Relaxed structures from a DFT study of these cases:
- Mo (Im-3m)
- pseudomorphic Mo on monolayer WSe2

They can include metastable forms and reference structures, such as a clean host or a free molecule. Learned potentials proposed many of the starting structures, and made any amorphous part.

Whole layers (MoSe2W, net moment 2.7 μB), relaxed in r2SCAN+rVV10:
4
Lattice="3.2994 0 0 1.6497 2.8574 0 0 0 25.3" pbc="T T F"
Se 1.65 0.932 1.902
W 1.65 2.834 3.548
Se 1.65 0.916 5.332
Mo 3.299 1.985 7.201

Whole layers (MoSe2W, net moment 4.1 μB), relaxed in r2SCAN+rVV10:
4
Lattice="3.2994 0 0 1.6497 2.8574 0 0 0 25.3" pbc="T T F"
Se 1.65 0.955 1.949
W 3.299 0.003 3.614
Se 1.65 0.955 5.294
Mo 1.65 0.945 7.987

Whole layers (MoSe2W), relaxed in r2SCAN+rVV10:
4
Lattice="3.2994 0 0 1.6497 2.8574 0 0 0 25.3" pbc="T T F"
Se 1.444 0.834 2.079
W 4.743 2.738 3.737
Se 1.443 0.833 5.459
Mo 4.743 2.738 6.969

Whole layers (MoSe2W), relaxed in PBEsol:
4
Lattice="3.2707 0 0 1.6354 2.8325 0 0 0 25.0799" pbc="T T F"
Se 1.635 0.944 1.963
W 0 0 3.631
Se 1.635 0.944 5.369
Mo 0 0 6.886

Whole layers (MoSe2W), relaxed in rev-vdW-DF2:
4
Lattice="3.3045 0 0 1.6523 2.8618 0 0 0 25.3392" pbc="T T F"
Se 1.652 0.954 1.99
W 0 0 3.664
Se 1.652 0.954 5.417
Mo 0 0 6.953

Whole layers (Mo2Se2W), relaxed in r2SCAN+rVV10:
5
Lattice="3.2994 0 0 1.6497 2.8574 0 0 0 25.3" pbc="T T F"
Se 1.65 0.205 1.695
W 1.65 2.11 3.359
Se 1.65 0.205 5.038
Mo 1.65 0.209 7.753
Mo 1.65 2.114 9.281

Whole layers (Mo2Se2W), relaxed in r2SCAN+rVV10:
5
Lattice="3.2994 0 0 1.6497 2.8574 0 0 0 25.3" pbc="T T F"
Se 1.814 0.303 1.736
W 1.814 2.208 3.4
Se 1.814 0.303 5.076
Mo 1.816 0.301 7.801
Mo 3.465 1.252 9.333

Whole layers (Mo2Se2W), relaxed in r2SCAN+rVV10:
5
Lattice="3.2994 0 0 1.6497 2.8574 0 0 0 25.3" pbc="T T F"
Se 1.65 0.941 1.775
W 1.65 2.845 3.433
Se 1.65 0.948 5.141
Mo 3.299 1.485 7.745
Mo 1.65 2.435 9.252

Whole layers (Mo2Se2W), relaxed in PBEsol:
5
Lattice="3.2707 0 0 1.6354 2.8325 0 0 0 25.0799" pbc="T T F"
Se 1.635 1.7 1.597
W 3.271 0.755 3.269
Se 1.635 1.699 4.957
Mo 1.635 1.7 7.638
Mo 3.271 0.756 9.177

Whole layers (Mo2Se2W), relaxed in rev-vdW-DF2:
5
Lattice="3.3045 0 0 1.6523 2.8618 0 0 0 25.3392" pbc="T T F"
Se 1.652 1.716 1.62
W 3.305 0.762 3.301
Se 1.652 1.716 4.997
Mo 1.652 1.72 7.721
Mo 3.305 0.766 9.258

Whole layers (Mo3Se2W), relaxed in r2SCAN+rVV10:
6
Lattice="3.2994 0 0 1.6497 2.8574 0 0 0 25.3" pbc="T T F"
Se 1.65 1.716 1.655
W 3.299 0.763 3.318
Se 1.65 1.715 4.996
Mo 1.65 1.714 7.59
Mo 3.299 0.762 9.364
Mo 3.299 2.666 11.067

Whole layers (Mo3Se2W), relaxed in r2SCAN+rVV10:
6
Lattice="3.2994 0 0 1.6497 2.8574 0 0 0 25.3" pbc="T T F"
Se 1.788 1.795 1.717
W 3.438 0.842 3.381
Se 1.788 1.795 5.058
Mo 1.786 1.794 7.657
Mo 3.436 0.841 9.37
Mo 1.785 1.793 11.027

Whole layers (Mo3Se2W), relaxed in r2SCAN+rVV10:
6
Lattice="3.2994 0 0 1.6497 2.8574 0 0 0 25.3" pbc="T T F"
Se 1.154 0.666 1.696
W 4.453 2.571 3.359
Se 1.154 0.666 5.036
Mo 1.155 0.667 7.631
Mo 2.805 1.62 9.42
Mo 4.455 2.572 11.121

Whole layers (Mo3Se2W), relaxed in r2SCAN+rVV10:
6
Lattice="3.2994 0 0 1.6497 2.8574 0 0 0 25.3" pbc="T T F"
Se 1.65 1.102 1.997
W 3.299 0.149 3.648
Se 1.65 1.102 5.372
Mo 3.299 0.15 7.053
Mo 1.65 1.098 9.1
Mo 3.299 2.051 10.748

Whole layers (Mo3Se2W), relaxed in r2SCAN+rVV10:
6
Lattice="3.2994 0 0 1.6497 2.8574 0 0 0 25.3" pbc="T T F"
Se 1.65 0.485 1.732
W 1.65 2.385 3.39
Se 1.65 0.505 5.114
Mo 3.299 0.752 7.528
Mo 1.65 1.708 9.245
Mo 3.299 0.77 10.908

Whole layers (Mo3Se2W), relaxed in r2SCAN+rVV10:
6
Lattice="3.2994 0 0 1.6497 2.8574 0 0 0 25.3" pbc="T T F"
Se 3.299 2.212 1.706
W 1.65 1.26 3.37
Se 3.299 2.212 5.044
Mo 3.299 2.212 7.639
Mo 3.299 0.307 9.361
Mo 3.299 2.212 11.019

Whole layers (Mo3Se2W), relaxed in PBEsol:
6
Lattice="3.2707 0 0 1.6354 2.8325 0 0 0 25.0799" pbc="T T F"
Se 1.007 0.582 1.714
W 4.278 2.471 3.387
Se 1.006 0.582 5.07
Mo 1.009 0.582 7.637
Mo 2.645 1.526 9.373
Mo 1.01 0.582 11.033

Whole layers (Mo3Se2W), relaxed in rev-vdW-DF2:
6
Lattice="3.3045 0 0 1.6523 2.8618 0 0 0 25.3392" pbc="T T F"
Se 1.017 0.588 1.746
W 4.322 2.496 3.427
Se 1.017 0.588 5.118
Mo 1.02 0.588 7.719
Mo 2.672 1.542 9.453
Mo 1.02 0.589 11.118
